Relaxed structures from a DFT study of Nb on Cu's site at the top of the slip by 1/2[1-10] on (110) in Cu (Fm-3m)

They can include metastable forms and reference structures, such as a clean host or a free molecule. Learned potentials proposed many of the starting structures, and made any amorphous part.

A guest at one site (Cu135Nb), relaxed in r2SCAN with the slip held:
136
Lattice="5.0568 -7.1514 0 5.0568 7.1514 0 0 -1.7878 21.5596" pbc="T T T"
Cu 3.793 -5.364 0.712
Cu 6.32 -5.364 0.712
Cu 1.264 -1.789 0.707
Cu 3.792 -1.787 0.709
Cu 6.321 -1.787 0.709
Cu 8.849 -1.789 0.707
Cu 3.792 1.789 0.706
Cu 6.321 1.789 0.706
Cu 5.057 -7.152 1.96
Cu 2.529 -3.576 1.968
Cu 5.057 -3.575 1.967
Cu 7.585 -3.576 1.968
Cu 2.528 0 1.964
Cu 5.057 0.001 1.971
Cu 7.586 0 1.964
Cu 5.057 3.576 1.964
Cu 3.791 -5.363 3.227
Cu 6.323 -5.363 3.227
Cu 1.267 -1.788 3.224
Cu 3.794 -1.785 3.229
Cu 6.32 -1.785 3.229
Cu 8.847 -1.788 3.224
Cu 3.795 1.785 3.226
Cu 6.318 1.785 3.226
Cu 5.057 -7.152 4.465
Cu 2.528 -3.575 4.483
Cu 5.057 -3.575 4.48
Cu 7.586 -3.575 4.483
Cu 2.532 0 4.482
Cu 5.057 -0.001 4.498
Cu 7.582 0 4.482
Cu 5.057 3.575 4.477
Cu 3.797 -5.37 5.735
Cu 6.317 -5.37 5.735
Cu 1.26 -1.781 5.735
Cu 8.853 -1.781 5.735
Cu 3.793 -1.794 5.756
Cu 6.32 -1.794 5.756
Cu 3.795 1.793 5.752
Cu 6.319 1.793 5.752
Cu 5.057 -7.149 7
Cu 2.528 -3.576 6.981
Cu 5.057 -3.591 6.989
Cu 7.585 -3.576 6.981
Cu 2.536 0 6.979
Cu 5.057 -0.001 7.008
Cu 7.577 0 6.979
Cu 5.057 3.59 6.984
Cu 3.756 -5.357 8.275
Cu 6.358 -5.357 8.275
Cu 1.297 -1.792 8.27
Cu 3.816 -1.828 8.309
Cu 6.297 -1.828 8.309
Cu 8.816 -1.792 8.27
Cu 3.817 1.825 8.305
Cu 6.297 1.825 8.305
Cu 2.63 -0.001 9.411
Cu 7.483 -0.001 9.411
Cu 5.057 -3.653 9.47
Cu 2.526 -3.575 9.487
Cu 7.587 -3.575 9.487
Cu 5.057 0 9.459
Cu 5.057 3.653 9.463
Nb 5.057 -7.15 9.675
Cu 2.435 -1.752 10.949
Cu 5.057 -1.806 10.926
Cu 7.679 -1.752 10.949
Cu 2.436 1.753 10.947
Cu 5.057 1.809 10.921
Cu 7.678 1.753 10.947
Cu 5.057 -5.227 11.184
Cu 5.057 5.222 11.181
Cu 3.787 0.001 12.091
Cu 6.327 0.001 12.091
Cu 3.758 -3.493 12.172
Cu 6.355 -3.493 12.172
Cu 1.236 -0.002 12.222
Cu 8.877 -0.002 12.222
Cu 3.755 3.494 12.171
Cu 6.359 3.494 12.171
Cu 5.057 -1.758 13.43
Cu 5.057 1.759 13.425
Cu 5.057 -5.335 13.546
Cu 2.51 -1.774 13.454
Cu 7.604 -1.774 13.454
Cu 2.509 1.773 13.453
Cu 7.605 1.773 13.453
Cu 5.057 5.336 13.544
Cu 3.792 -3.553 14.709
Cu 6.322 -3.553 14.709
Cu 3.785 0 14.681
Cu 6.328 0 14.681
Cu 3.79 3.552 14.708
Cu 6.323 3.552 14.708
Cu 1.259 0 14.75
Cu 8.854 0 14.75
Cu 5.057 -5.351 16.006
Cu 2.523 -1.788 15.968
Cu 5.057 -1.773 15.963
Cu 7.59 -1.788 15.968
Cu 2.522 1.788 15.968
Cu 5.057 1.772 15.958
Cu 7.592 1.788 15.968
Cu 5.057 5.351 16.002
Cu 3.791 -3.565 17.231
Cu 6.322 -3.565 17.231
Cu 3.786 0 17.219
Cu 6.327 0 17.219
Cu 3.792 3.565 17.229
Cu 6.322 3.565 17.229
Cu 1.263 -0.001 17.252
Cu 8.851 -0.001 17.252
Cu 5.057 -5.358 18.5
Cu 2.525 -1.789 18.489
Cu 5.057 -1.782 18.488
Cu 7.589 -1.789 18.489
Cu 2.525 1.789 18.489
Cu 5.057 1.782 18.482
Cu 7.588 1.789 18.489
Cu 5.057 5.358 18.497
Cu 3.792 0 19.744
Cu 6.321 0 19.744
Cu 3.792 3.572 19.75
Cu 6.321 3.572 19.75
Cu 3.793 -3.572 19.75
Cu 6.32 -3.572 19.75
Cu 1.263 0 19.76
Cu 8.851 0 19.76
Cu 5.057 -5.361 21.012
Cu 2.528 -1.788 21.006
Cu 5.057 -1.786 21.012
Cu 7.586 -1.788 21.006
Cu 2.527 1.788 21.008
Cu 5.057 1.786 21.005
Cu 7.587 1.788 21.008
Cu 5.057 5.361 21.006

A guest at one site (Cu135Nb), relaxed in r2SCAN with the slip held:
136
Lattice="5.0568 -7.1514 0 5.0568 7.1514 0 0 -1.7878 21.5596" pbc="T T T"
Cu 3.793 -5.363 0.705
Cu 6.321 -5.363 0.694
Cu 1.264 -1.788 0.705
Cu 3.792 -1.789 0.705
Cu 6.321 -1.787 0.705
Cu 8.85 -1.789 0.705
Cu 3.792 1.789 0.705
Cu 6.321 1.787 0.71
Cu 5.054 -7.151 1.966
Cu 2.526 -3.579 1.967
Cu 5.055 -3.575 1.967
Cu 7.587 -3.575 1.967
Cu 2.531 0 1.966
Cu 5.057 0.003 1.97
Cu 7.585 0.003 1.97
Cu 5.059 3.572 1.967
Cu 3.793 -5.363 3.237
Cu 6.321 -5.363 3.202
Cu 1.264 -1.787 3.225
Cu 3.792 -1.787 3.222
Cu 6.321 -1.788 3.227
Cu 8.85 -1.787 3.222
Cu 3.792 1.788 3.237
Cu 6.321 1.786 3.236
Cu 5.061 -7.143 4.482
Cu 2.527 -3.576 4.487
Cu 5.061 -3.583 4.482
Cu 7.58 -3.583 4.482
Cu 2.524 0.008 4.482
Cu 5.056 -0.001 4.491
Cu 7.586 -0.001 4.491
Cu 5.058 3.576 4.487
Cu 6.321 -5.362 5.739
Cu 1.264 -1.783 5.75
Cu 3.792 -1.788 5.72
Cu 8.85 -1.788 5.72
Cu 3.789 -5.363 5.772
Cu 6.321 -1.792 5.754
Cu 3.796 1.788 5.772
Cu 6.321 1.786 5.757
Cu 5.029 -7.165 6.997
Cu 2.515 -3.564 6.997
Cu 5.028 -3.561 7
Cu 7.614 -3.561 7
Cu 2.556 -0.014 6.997
Cu 5.07 -0.012 7.002
Cu 7.572 -0.012 7.002
Cu 5.07 3.587 6.997
Cu 3.794 -1.788 8.262
Cu 6.321 -1.848 8.317
Cu 8.848 -1.788 8.262
Cu 1.264 -1.73 8.311
Cu 6.321 1.788 8.299
Cu 3.732 -5.363 8.354
Nb 6.321 -5.362 8.415
Cu 3.853 1.788 8.354
Cu 4.936 -7.227 9.537
Cu 2.481 -3.544 9.46
Cu 4.935 -3.502 9.545
Cu 7.707 -3.502 9.545
Cu 2.649 -0.076 9.537
Cu 5.103 -0.03 9.465
Cu 7.538 -0.03 9.465
Cu 5.104 3.608 9.46
Cu 5.039 1.79 10.948
Cu 7.603 1.79 10.948
Cu 5.072 -5.367 10.97
Cu 2.53 -1.833 11.037
Cu 5.057 -1.741 11.04
Cu 7.585 -1.741 11.04
Cu 2.513 1.784 10.97
Cu 5.055 5.318 11.037
Cu 6.321 -3.572 12.132
Cu 1.264 -0.006 12.135
Cu 3.807 -3.589 12.158
Cu 3.78 0.013 12.16
Cu 6.321 0.038 12.16
Cu 8.862 0.013 12.16
Cu 6.321 3.541 12.156
Cu 3.778 3.562 12.158
Cu 5.049 1.788 13.447
Cu 7.593 1.788 13.447
Cu 5.064 -5.363 13.456
Cu 2.524 -1.793 13.47
Cu 5.062 -1.784 13.471
Cu 7.58 -1.784 13.471
Cu 2.522 1.789 13.456
Cu 5.061 5.359 13.47
Cu 3.796 -3.578 14.7
Cu 6.321 -3.578 14.697
Cu 1.264 0.003 14.694
Cu 3.79 0.002 14.699
Cu 6.321 0.009 14.708
Cu 8.852 0.002 14.699
Cu 3.79 3.574 14.7
Cu 6.321 3.567 14.702
Cu 5.056 -5.364 15.969
Cu 2.529 -1.789 15.968
Cu 5.057 -1.786 15.97
Cu 7.585 -1.786 15.97
Cu 2.529 1.787 15.969
Cu 5.054 1.788 15.965
Cu 7.588 1.788 15.965
Cu 5.057 5.362 15.968
Cu 3.793 -3.575 17.224
Cu 6.321 -3.576 17.217
Cu 1.264 0 17.215
Cu 3.791 0 17.222
Cu 6.321 0.001 17.229
Cu 8.851 0 17.222
Cu 3.792 3.576 17.224
Cu 6.321 3.575 17.221
Cu 5.058 -5.363 18.487
Cu 2.528 -1.788 18.485
Cu 5.057 -1.788 18.487
Cu 7.584 -1.788 18.487
Cu 2.527 1.788 18.487
Cu 5.058 1.788 18.483
Cu 7.584 1.788 18.483
Cu 5.057 5.363 18.485
Cu 3.792 -3.576 19.744
Cu 6.321 -3.575 19.743
Cu 1.264 0 19.734
Cu 3.792 0.001 19.743
Cu 8.85 0.001 19.743
Cu 3.793 3.575 19.744
Cu 6.321 3.576 19.744
Cu 6.321 -0.001 19.752
Cu 5.058 -5.364 21.008
Cu 2.528 -1.788 21.006
Cu 5.056 -1.789 21.007
Cu 7.586 -1.789 21.007
Cu 2.528 1.788 21.008
Cu 5.057 1.789 21.005
Cu 7.585 1.789 21.005
Cu 5.057 5.364 21.006

A guest at one site (Cu135Nb), relaxed in r2SCAN with the slip held:
136
Lattice="5.0568 -7.1514 0 5.0568 7.1514 0 0 -1.7878 21.5596" pbc="T T T"
Cu 3.79 -5.361 0.7
Cu 6.323 -5.361 0.7
Cu 1.267 -1.79 0.697
Cu 3.792 -1.783 0.707
Cu 6.321 -1.783 0.707
Cu 8.847 -1.79 0.697
Cu 3.794 1.782 0.704
Cu 6.319 1.782 0.704
Cu 5.057 -7.151 1.923
Cu 2.528 -3.575 1.96
Cu 5.057 -3.572 1.961
Cu 7.586 -3.575 1.96
Cu 2.528 0 1.969
Cu 5.057 -0.002 1.978
Cu 7.586 0 1.969
Cu 5.057 3.572 1.959
Cu 3.797 -5.366 3.212
Cu 6.316 -5.366 3.212
Cu 1.259 -1.784 3.211
Cu 3.791 -1.787 3.236
Cu 6.323 -1.787 3.236
Cu 8.854 -1.784 3.211
Cu 3.792 1.786 3.231
Cu 6.321 1.786 3.231
Cu 5.057 -7.148 4.437
Cu 2.528 -3.577 4.463
Cu 5.057 -3.571 4.483
Cu 7.586 -3.577 4.463
Cu 2.527 0 4.499
Cu 5.057 -0.002 4.504
Cu 7.587 0 4.499
Cu 5.057 3.571 4.479
Cu 3.756 -5.32 5.74
Cu 6.358 -5.32 5.74
Cu 1.3 -1.829 5.735
Cu 8.814 -1.829 5.735
Cu 3.806 -1.807 5.769
Cu 6.308 -1.807 5.769
Cu 3.806 1.805 5.763
Cu 6.308 1.805 5.763
Nb 5.057 -7.151 7.042
Cu 2.528 -3.576 7.035
Cu 5.057 -3.605 7.022
Cu 7.585 -3.576 7.035
Cu 2.585 0 7.009
Cu 5.057 0 7.015
Cu 7.528 0 7.009
Cu 5.057 3.604 7.015
Cu 3.799 -1.8 8.331
Cu 6.315 -1.8 8.331
Cu 3.799 1.801 8.327
Cu 6.315 1.801 8.327
Cu 3.767 -5.326 8.382
Cu 6.347 -5.326 8.382
Cu 1.292 -1.826 8.373
Cu 8.821 -1.826 8.373
Cu 5.057 -3.555 9.499
Cu 2.537 0 9.474
Cu 5.057 0.001 9.478
Cu 7.577 0 9.474
Cu 5.057 3.558 9.492
Cu 5.057 -7.157 9.597
Cu 2.527 -3.575 9.55
Cu 7.586 -3.575 9.55
Cu 5.057 -5.333 10.998
Cu 2.527 -1.764 10.999
Cu 5.057 -1.775 10.988
Cu 7.587 -1.764 10.999
Cu 2.527 1.765 10.997
Cu 5.057 1.779 10.983
Cu 7.587 1.765 10.997
Cu 5.057 5.329 11.002
Cu 3.79 -3.567 12.141
Cu 6.323 -3.567 12.141
Cu 3.787 3.566 12.143
Cu 6.326 3.566 12.143
Cu 1.25 0 12.155
Cu 3.794 0.001 12.15
Cu 6.319 0.001 12.15
Cu 8.863 0 12.155
Cu 5.057 -5.357 13.455
Cu 2.525 -1.786 13.452
Cu 5.057 -1.786 13.455
Cu 7.589 -1.786 13.452
Cu 2.524 1.786 13.452
Cu 5.057 1.786 13.451
Cu 7.59 1.786 13.452
Cu 5.057 5.358 13.453
Cu 3.792 -3.573 14.695
Cu 6.322 -3.573 14.695
Cu 1.265 0 14.703
Cu 3.791 0 14.694
Cu 6.323 0 14.694
Cu 8.849 0 14.703
Cu 3.792 3.574 14.694
Cu 6.322 3.574 14.694
Cu 5.057 -5.362 15.957
Cu 2.527 -1.789 15.961
Cu 5.057 -1.788 15.963
Cu 7.586 -1.789 15.961
Cu 2.528 1.789 15.962
Cu 5.057 1.787 15.957
Cu 7.586 1.789 15.962
Cu 5.057 5.363 15.954
Cu 3.794 -3.575 17.219
Cu 6.32 -3.575 17.219
Cu 1.263 0.001 17.222
Cu 3.793 -0.001 17.216
Cu 6.321 -0.001 17.216
Cu 8.851 0.001 17.222
Cu 3.793 3.574 17.217
Cu 6.321 3.574 17.217
Cu 5.057 -5.362 18.478
Cu 2.527 -1.788 18.477
Cu 5.057 -1.788 18.485
Cu 7.586 -1.788 18.477
Cu 2.528 1.788 18.479
Cu 5.057 1.786 18.477
Cu 7.585 1.788 18.479
Cu 5.057 5.363 18.467
Cu 3.791 -3.576 19.743
Cu 6.323 -3.576 19.743
Cu 1.263 0.001 19.741
Cu 3.792 0 19.739
Cu 6.322 0 19.739
Cu 8.851 0.001 19.741
Cu 3.794 3.575 19.739
Cu 6.32 3.575 19.739
Cu 5.057 -5.36 21
Cu 2.527 -1.787 20.999
Cu 5.057 -1.788 21.005
Cu 7.587 -1.787 20.999
Cu 2.529 1.787 21.001
Cu 5.057 1.785 20.999
Cu 7.585 1.787 21.001
Cu 5.057 5.363 20.984

A guest at one site (Cu135Nb), relaxed in r2SCAN with the slip held:
136
Lattice="5.0568 -7.1514 0 5.0568 7.1514 0 0 -1.7878 21.5596" pbc="T T T"
Nb 6.321 -5.363 0.716
Cu 1.264 -1.765 0.713
Cu 3.793 -1.788 0.715
Cu 6.321 -1.811 0.716
Cu 8.849 -1.788 0.715
Cu 3.851 1.788 0.715
Cu 6.321 1.788 0.714
Cu 8.791 1.788 0.715
Cu 5.021 -7.195 2.014
Cu 2.516 -3.561 1.984
Cu 5.022 -3.533 2.018
Cu 7.62 -3.533 2.018
Cu 2.565 -0.044 2.014
Cu 5.069 -0.013 1.988
Cu 7.573 -0.013 1.988
Cu 5.069 3.59 1.984
Cu 3.795 -5.364 3.249
Cu 3.79 1.788 3.249
Cu 6.321 1.789 3.245
Cu 6.321 -5.366 3.317
Cu 1.264 -1.795 3.266
Cu 3.793 -1.787 3.291
Cu 6.321 -1.782 3.269
Cu 8.849 -1.787 3.291
Cu 5.062 -7.149 4.537
Cu 2.531 -3.577 4.514
Cu 5.062 -3.579 4.537
Cu 7.58 -3.579 4.537
Cu 2.523 0.002 4.537
Cu 5.056 0.002 4.518
Cu 7.586 0.002 4.518
Cu 5.055 3.575 4.514
Cu 3.793 -5.364 5.783
Cu 6.321 -5.363 5.834
Cu 1.264 -1.792 5.795
Cu 3.793 -1.788 5.795
Cu 6.321 -1.784 5.796
Cu 8.849 -1.788 5.795
Cu 3.792 1.788 5.783
Cu 6.321 1.789 5.774
Cu 5.054 -7.154 7.036
Cu 2.529 -3.581 7.028
Cu 5.054 -3.573 7.037
Cu 7.588 -3.573 7.037
Cu 2.531 -0.003 7.036
Cu 5.058 0.006 7.032
Cu 7.584 0.006 7.032
Cu 5.057 3.57 7.028
Cu 3.793 -5.364 8.342
Cu 1.264 -1.789 8.343
Cu 3.793 -1.787 8.34
Cu 6.321 -1.787 8.343
Cu 8.849 -1.787 8.34
Cu 3.792 1.787 8.342
Cu 6.321 1.788 8.336
Cu 6.321 -5.364 8.36
Cu 5.057 -7.152 9.492
Cu 2.53 -3.575 9.489
Cu 5.056 -3.575 9.493
Cu 7.586 -3.575 9.493
Cu 2.529 -0.001 9.492
Cu 5.056 -0.001 9.492
Cu 7.586 -0.001 9.492
Cu 5.055 3.577 9.489
Cu 5.058 -5.363 10.979
Cu 2.527 -1.79 10.976
Cu 5.06 -1.787 10.977
Cu 7.582 -1.787 10.977
Cu 2.527 1.789 10.979
Cu 5.058 1.788 10.971
Cu 7.584 1.788 10.971
Cu 5.058 5.362 10.976
Cu 3.793 -3.576 12.125
Cu 6.321 -3.575 12.126
Cu 1.264 0 12.115
Cu 3.792 0 12.123
Cu 6.321 0.001 12.134
Cu 8.85 0 12.123
Cu 3.792 3.576 12.125
Cu 6.321 3.574 12.125
Cu 5.058 -5.364 13.435
Cu 2.528 -1.789 13.433
Cu 5.055 -1.788 13.436
Cu 7.586 -1.788 13.436
Cu 2.527 1.788 13.435
Cu 5.056 1.789 13.432
Cu 7.586 1.789 13.432
Cu 5.058 5.363 13.433
Cu 3.792 -3.577 14.676
Cu 6.321 -3.573 14.675
Cu 1.264 0 14.66
Cu 3.791 0.001 14.674
Cu 6.321 0 14.681
Cu 8.851 0.001 14.674
Cu 3.793 3.575 14.676
Cu 6.321 3.574 14.675
Cu 5.055 -5.361 15.94
Cu 2.531 -1.79 15.939
Cu 5.057 -1.783 15.947
Cu 7.585 -1.783 15.947
Cu 2.53 1.79 15.94
Cu 5.059 1.782 15.944
Cu 7.583 1.782 15.944
Cu 5.054 5.362 15.939
Cu 3.792 -3.575 17.195
Cu 6.321 -3.572 17.197
Cu 1.264 0 17.159
Cu 3.792 0 17.207
Cu 6.321 -0.001 17.216
Cu 8.85 0 17.207
Cu 3.793 3.576 17.195
Cu 6.321 3.571 17.196
Cu 5.062 -5.366 18.45
Cu 2.523 -1.785 18.45
Cu 5.054 -1.787 18.473
Cu 7.588 -1.787 18.473
Cu 2.523 1.786 18.45
Cu 5.056 1.786 18.468
Cu 7.586 1.786 18.468
Cu 5.062 5.366 18.45
Cu 3.792 -3.576 19.699
Cu 6.321 -3.569 19.724
Cu 1.264 0.002 19.675
Cu 3.789 0 19.742
Cu 6.321 -0.002 19.745
Cu 8.853 0 19.742
Cu 3.793 3.575 19.699
Cu 6.321 3.569 19.721
Cu 5.021 -5.32 20.976
Cu 2.563 -1.83 20.972
Cu 5.069 -1.802 21.006
Cu 7.573 -1.802 21.006
Cu 2.564 1.832 20.976
Cu 5.069 1.801 21.001
Cu 7.573 1.801 21.001
Cu 5.022 5.321 20.972

A guest at one site (Cu135Nb), relaxed in r2SCAN with the slip held:
136
Lattice="5.0568 -7.1514 0 5.0568 7.1514 0 0 -1.7878 21.5596" pbc="T T T"
Cu 1.252 -1.774 0.719
Cu 8.862 -1.774 0.719
Cu 1.3 1.743 0.749
Cu 8.814 1.743 0.749
Cu 3.805 1.776 0.724
Cu 6.309 1.776 0.724
Cu 3.758 -1.745 0.753
Cu 6.356 -1.745 0.753
Cu 5.057 -7.158 2
Cu 2.532 -3.576 1.983
Cu 7.581 -3.576 1.983
Cu 2.529 0.001 2.025
Cu 5.057 0.007 2.004
Cu 7.584 0.001 2.025
Cu 5.057 3.577 1.981
Cu 5.057 -3.579 2.05
Cu 3.798 -5.361 3.275
Cu 6.316 -5.361 3.275
Cu 1.266 -1.789 3.253
Cu 3.798 -1.791 3.276
Cu 6.316 -1.791 3.276
Cu 8.847 -1.789 3.253
Cu 3.792 1.79 3.258
Cu 6.321 1.79 3.258
Cu 5.057 -7.155 4.524
Cu 2.529 -3.576 4.515
Cu 7.584 -3.576 4.515
Cu 2.529 -0.001 4.525
Cu 5.057 0.004 4.525
Cu 7.585 -0.001 4.525
Cu 5.057 3.577 4.506
Cu 5.057 -3.576 4.561
Cu 3.791 -5.365 5.79
Cu 6.323 -5.365 5.79
Cu 1.264 -1.793 5.783
Cu 3.79 -1.786 5.791
Cu 6.323 -1.786 5.791
Cu 8.849 -1.793 5.783
Cu 3.794 1.793 5.786
Cu 6.319 1.793 5.786
Cu 5.057 -7.154 7.031
Cu 2.53 -3.576 7.032
Cu 5.057 -3.575 7.047
Cu 7.583 -3.576 7.032
Cu 2.528 0.001 7.03
Cu 5.057 0.003 7.032
Cu 7.585 0.001 7.03
Cu 5.057 3.575 7.024
Cu 3.795 -5.363 8.337
Cu 6.319 -5.363 8.337
Cu 1.265 -1.789 8.335
Cu 3.794 -1.786 8.339
Cu 6.32 -1.786 8.339
Cu 8.848 -1.789 8.335
Cu 3.791 1.787 8.338
Cu 6.323 1.787 8.338
Cu 5.057 -7.156 9.488
Cu 2.529 -3.575 9.491
Cu 5.057 -3.573 9.5
Cu 7.585 -3.575 9.491
Cu 2.527 -0.001 9.488
Cu 5.057 0.005 9.492
Cu 7.587 -0.001 9.488
Cu 5.057 3.573 9.482
Cu 5.057 -5.367 10.96
Cu 2.53 -1.787 10.972
Cu 5.057 -1.783 10.972
Cu 7.584 -1.787 10.972
Cu 2.528 1.787 10.969
Cu 5.057 1.791 10.978
Cu 7.586 1.787 10.969
Cu 5.057 5.359 10.968
Cu 3.795 -3.576 12.123
Cu 6.319 -3.576 12.123
Cu 1.263 -0.002 12.121
Cu 3.792 0.001 12.125
Cu 6.322 0.001 12.125
Cu 8.851 -0.002 12.121
Cu 3.791 3.576 12.123
Cu 6.323 3.576 12.123
Cu 5.057 -5.364 13.414
Cu 2.529 -1.788 13.43
Cu 5.057 -1.785 13.429
Cu 7.585 -1.788 13.43
Cu 2.527 1.788 13.428
Cu 5.057 1.788 13.436
Cu 7.587 1.788 13.428
Cu 5.057 5.361 13.428
Cu 3.791 -3.574 14.67
Cu 6.323 -3.574 14.67
Cu 1.267 -0.002 14.669
Cu 3.793 0.005 14.677
Cu 6.321 0.005 14.677
Cu 8.847 -0.002 14.669
Cu 3.794 3.57 14.674
Cu 6.319 3.57 14.674
Cu 5.057 -5.364 15.899
Cu 2.528 -1.787 15.935
Cu 5.057 -1.784 15.936
Cu 7.586 -1.787 15.935
Cu 2.527 1.788 15.946
Cu 7.586 1.788 15.946
Cu 5.057 5.36 15.935
Cu 5.057 1.786 15.954
Cu 3.798 -3.578 17.185
Cu 6.316 -3.578 17.185
Cu 1.259 0.003 17.184
Cu 3.79 0.001 17.207
Cu 6.323 0.001 17.207
Cu 8.855 0.003 17.184
Cu 3.792 3.573 17.202
Cu 6.321 3.573 17.202
Cu 5.057 -5.361 18.41
Cu 2.528 -1.789 18.435
Cu 7.586 -1.789 18.435
Cu 5.057 -1.781 18.46
Cu 2.525 1.788 18.477
Cu 5.057 1.787 18.48
Cu 7.589 1.788 18.477
Cu 5.057 5.357 18.457
Cu 3.757 -3.531 19.711
Cu 6.356 -3.531 19.711
Cu 1.299 -0.043 19.707
Cu 3.805 -0.014 19.741
Cu 6.308 -0.014 19.741
Cu 8.815 -0.043 19.707
Cu 3.805 3.588 19.736
Cu 6.309 3.588 19.736
Nb 5.057 -5.364 21.01
Cu 2.528 -1.788 21.01
Cu 5.057 -1.81 21.012
Cu 7.585 -1.788 21.01
Cu 2.586 1.788 21.01
Cu 5.057 1.788 21.01
Cu 7.527 1.788 21.01
Cu 5.057 5.386 21.007
